Relaxed surfaces of Be2GeO4 (Pnma)

Miller indices refer to the conventional cell with roughly a = 9.7 Å, b = 5.5 Å, c = 4.6 Å. A slab's termination, or an adsorbate's site, needn't be the most stable one. Unless it was free, the lattice is the bulk crystal's, which may come from another functional.

A (210) slab (24 Be, 12 Ge and 48 O atoms), relaxed in r2SCAN:
84
Lattice="4.6197 0 0 0 15.0748 0 0 0 24.5498" pbc="T T F"
O 3.597 7.068 7.029
O 3.332 14.605 7.029
O 0.853 1.032 7.25
O 1.457 8.57 7.25
Be 4.004 0.813 7.45
Be 2.926 8.35 7.45
O 3.187 4.284 8.06
O 3.742 11.821 8.06
Ge 3.865 5.921 8.224
Ge 3.065 13.458 8.224
Be 1.681 4.362 8.456
O 0.986 5.741 8.509
Be 0.629 11.899 8.456
O 1.324 13.278 8.509
O 3.3 1.76 8.58
O 3.629 9.297 8.58
Ge 1.555 1.523 8.712
Ge 0.754 9.06 8.712
O 0.893 3.161 8.965
O 1.417 10.698 8.965
Be 3.899 3.197 9.077
Be 3.031 10.735 9.077
O 3.17 6.261 9.829
O 3.759 13.798 9.829
Be 1.551 6.47 9.883
Be 0.758 14.007 9.883
O 1.181 0.515 10.118
O 1.129 8.053 10.118
O 3.506 3.742 10.637
O 3.423 11.279 10.637
Be 3.851 5.385 11.004
O 0.86 5.502 11.041
Be 3.078 12.922 11.004
O 1.449 13.04 11.041
Be 0.799 1.026 11.672
Be 1.511 8.563 11.672
O 3.787 1.015 11.793
O 3.143 8.552 11.793
Ge 3.124 2.635 11.923
Ge 3.805 10.172 11.923
O 1.371 2.525 12.116
O 0.939 10.062 12.116
O 3.249 6.01 12.434
O 3.681 13.547 12.434
Ge 1.496 5.899 12.626
Ge 0.814 13.437 12.626
O 0.833 7.519 12.757
O 1.477 15.057 12.757
Be 3.821 7.508 12.878
Be 3.109 15.046 12.878
O 3.759 3.032 13.509
Be 0.769 3.15 13.546
O 3.17 10.569 13.509
Be 1.541 10.687 13.546
O 1.113 4.792 13.913
O 1.197 12.33 13.913
O 3.491 0.482 14.432
O 3.439 8.019 14.432
Be 3.068 2.065 14.667
O 1.45 2.273 14.721
Be 3.861 9.602 14.667
O 0.86 9.811 14.721
Be 0.721 5.337 15.473
Be 1.589 12.874 15.473
O 3.727 5.373 15.585
O 3.203 12.911 15.585
Ge 3.064 7.011 15.838
Ge 3.865 14.549 15.838
O 3.634 2.794 16.041
O 1.319 6.774 15.97
O 3.296 10.331 16.041
O 0.99 14.312 15.97
Be 2.939 4.172 16.094
Be 3.99 11.71 16.094
Ge 0.755 2.613 16.326
Ge 1.555 10.151 16.326
O 1.432 4.25 16.49
O 0.877 11.788 16.49
Be 1.694 0.184 17.1
Be 0.616 7.721 17.1
O 3.767 7.502 17.3
O 3.163 15.039 17.3
O 1.023 1.467 17.521
O 1.287 9.004 17.521

A (011) slab (24 Be, 12 Ge and 48 O atoms), relaxed in r2SCAN:
84
Lattice="7.3147 0 0 0 9.9297 0 0 0 24.317" pbc="T T F"
O 1.115 0.94 7.089
O 4.772 4.025 7.089
O 5.938 6.821 7.564
O 2.281 8.074 7.564
Be 2.281 1.676 7.682
Be 5.938 3.289 7.682
O 5.745 1.752 7.943
O 2.087 3.213 7.943
Ge 7.209 0.82 8.272
Ge 3.551 4.145 8.272
Be 2.049 6.76 8.291
Be 5.706 8.135 8.291
O 3.375 0.85 8.479
O 7.032 4.115 8.479
O 3.243 5.815 8.671
O 6.9 9.08 8.671
Ge 6.634 5.809 8.751
Ge 2.977 9.085 8.751
Be 4.647 1.678 9.187
Be 0.989 3.286 9.187
O 0.787 6.683 9.207
O 4.444 8.212 9.207
O 0.449 1.814 9.639
O 4.106 3.151 9.639
Be 4.156 6.679 9.801
Be 0.499 8.215 9.801
O 5.605 5.994 10.21
O 1.948 8.9 10.21
O 5.362 1.049 10.528
O 1.704 3.916 10.528
Be 6.825 1.715 10.959
Be 3.167 3.25 10.959
O 3.186 6.762 11.101
O 6.843 8.132 11.101
O 2.805 1.76 11.547
O 6.462 3.205 11.547
Be 6.348 6.641 11.558
Be 2.691 8.253 11.558
Ge 4.253 0.829 11.887
Ge 0.595 4.135 11.887
O 0.372 0.865 12.131
O 4.029 4.1 12.131
O 0.368 5.83 12.186
O 4.025 9.065 12.186
Ge 3.802 5.794 12.43
Ge 0.144 9.1 12.43
Be 1.706 1.676 12.759
Be 5.364 3.288 12.759
O 5.25 6.725 12.77
O 1.592 8.17 12.77
O 4.868 1.797 13.216
O 1.211 3.168 13.216
Be 1.23 6.68 13.358
Be 4.887 8.215 13.358
O 2.693 6.013 13.789
O 6.35 8.881 13.789
O 2.449 1.029 14.107
O 6.106 3.935 14.107
Be 3.898 1.714 14.516
Be 0.241 3.251 14.516
O 0.291 6.779 14.678
O 3.948 8.116 14.678
O 7.267 1.718 15.11
O 3.61 3.247 15.11
Be 3.408 6.643 15.13
Be 7.065 8.251 15.13
Ge 1.42 0.844 15.566
O 4.812 0.85 15.646
O 1.154 4.115 15.646
Ge 5.077 4.121 15.566
O 4.679 5.815 15.838
O 1.022 9.079 15.838
Be 6.006 1.795 16.026
Be 2.348 3.17 16.026
Ge 0.846 5.785 16.045
Ge 4.503 9.11 16.045
O 2.31 6.717 16.374
O 5.967 8.178 16.374
Be 5.774 6.641 16.635
Be 2.116 8.254 16.635
O 2.116 1.856 16.753
O 5.773 3.109 16.753
O 6.939 5.905 17.228
O 3.282 8.989 17.228
